Relaxed crystal structures

GaMo4S8 (F-43m), relaxed in PBE:
{"group": "F-43m", "cell": {"a": 9.814}, "sites": [["Ga", "4a", 0, 0, 0], ["Mo", "16e", 0.3978, 0.3978, 0.3978], ["S", "16e", 0.136, 0.136, 0.136], ["S", "16e", 0.6332, 0.6332, 0.6332]]}

GaV4S8 (R3m), relaxed in PBE:
{"group": "R3m", "cell": {"a": 6.828, "c": 16.948}, "sites": [["Ga", "3a", 0, 0, 0], ["V", "3a", 0, 0, 0.3878], ["V", "9b", 0.1971, 0.3942, 0.1992], ["S", "3a", 0, 0, 0.1356], ["S", "9b", 0.1814, 0.3628, 0.9507], ["S", "3a", 0, 0, 0.6279], ["S", "9b", 0.1702, 0.3404, 0.4543]]}

MnGa2S4 (I-4), relaxed in PBE:
{"group": "I-4", "cell": {"a": 5.479, "c": 10.414}, "sites": [["Mn", "2a", 0, 0, 0], ["Ga", "2b", 0, 0, 0.5], ["Ga", "2c", 0, 0.5, 0.25], ["S", "8g", 0.2579, 0.2571, 0.1299]]}

NiGa2S4 (P-3m1), relaxed in PBE:
{"group": "P-3m1", "cell": {"a": 3.647, "c": 13.073}, "sites": [["Ni", "1b", 0, 0, 0.5], ["Ga", "2d", "1/3", "2/3", 0.2402], ["S", "2d", "1/3", "2/3", 0.4117], ["S", "2d", "1/3", "2/3", 0.8403]]}

GaCrS3 (Fddd), relaxed in PBE:
{"group": "Fddd", "origin": 2, "cell": {"a": 6.862, "b": 10.406, "c": 21.196}, "sites": [["Cr", "16g", 0.125, 0.125, 0.7099], ["Ga", "16f", 0.125, 0.2838, 0.125], ["S", "16e", 0.8731, 0.125, 0.125], ["S", "32h", 0.1328, 0.3972, 0.0332]]}

GaCrS3 (C2/m), relaxed in PBE:
{"group": "C2/m", "cell": {"a": 15.249, "b": 3.633, "c": 7.006, "beta": 102.35}, "sites": [["Ga", "4i", 0.0868, 0, 0.811], ["Cr", "4i", 0.1637, 0.5, 0.3255], ["S", "4i", 0.18, 0, 0.1138], ["S", "4i", 0.1743, 0, 0.5645], ["S", "4i", 0.0037, 0.5, 0.2564]]}

GaCrS3 (Pnma), relaxed in PBE:
{"group": "Pnma", "cell": {"a": 9.887, "b": 3.604, "c": 11.942}, "sites": [["Cr", "4c", 0.0964, 0.25, 0.1086], ["Ga", "4c", 0.2378, 0.75, 0.294], ["S", "4c", 0.93, 0.75, 0.0949], ["S", "4c", 0.259, 0.75, 0.1035], ["S", "4c", 0.0953, 0.25, 0.3139]]}

MnMoS4 (I-4), relaxed in PBE:
{"group": "I-4", "cell": {"a": 5.633, "c": 10.082}, "sites": [["Mn", "2a", 0, 0, 0], ["Mo", "2c", 0, 0.5, 0.25], ["S", "8g", 0.2229, 0.2648, 0.1259]]}

GaCrS2 (R-3m), relaxed in PBE:
{"group": "R-3m", "cell": {"a": 3.594, "c": 19.756}, "sites": [["Ga", "3a", 0, 0, 0], ["Cr", "3b", 0, 0, 0.5], ["S", "6c", 0, 0, 0.2321]]}

GaCr4S8 (F-43m), relaxed in PBE:
{"group": "F-43m", "cell": {"a": 9.778}, "sites": [["Ga", "4a", 0, 0, 0], ["Cr", "16e", 0.3866, 0.3866, 0.3866], ["S", "16e", 0.1365, 0.1365, 0.1365], ["S", "16e", 0.6227, 0.6227, 0.6227]]}
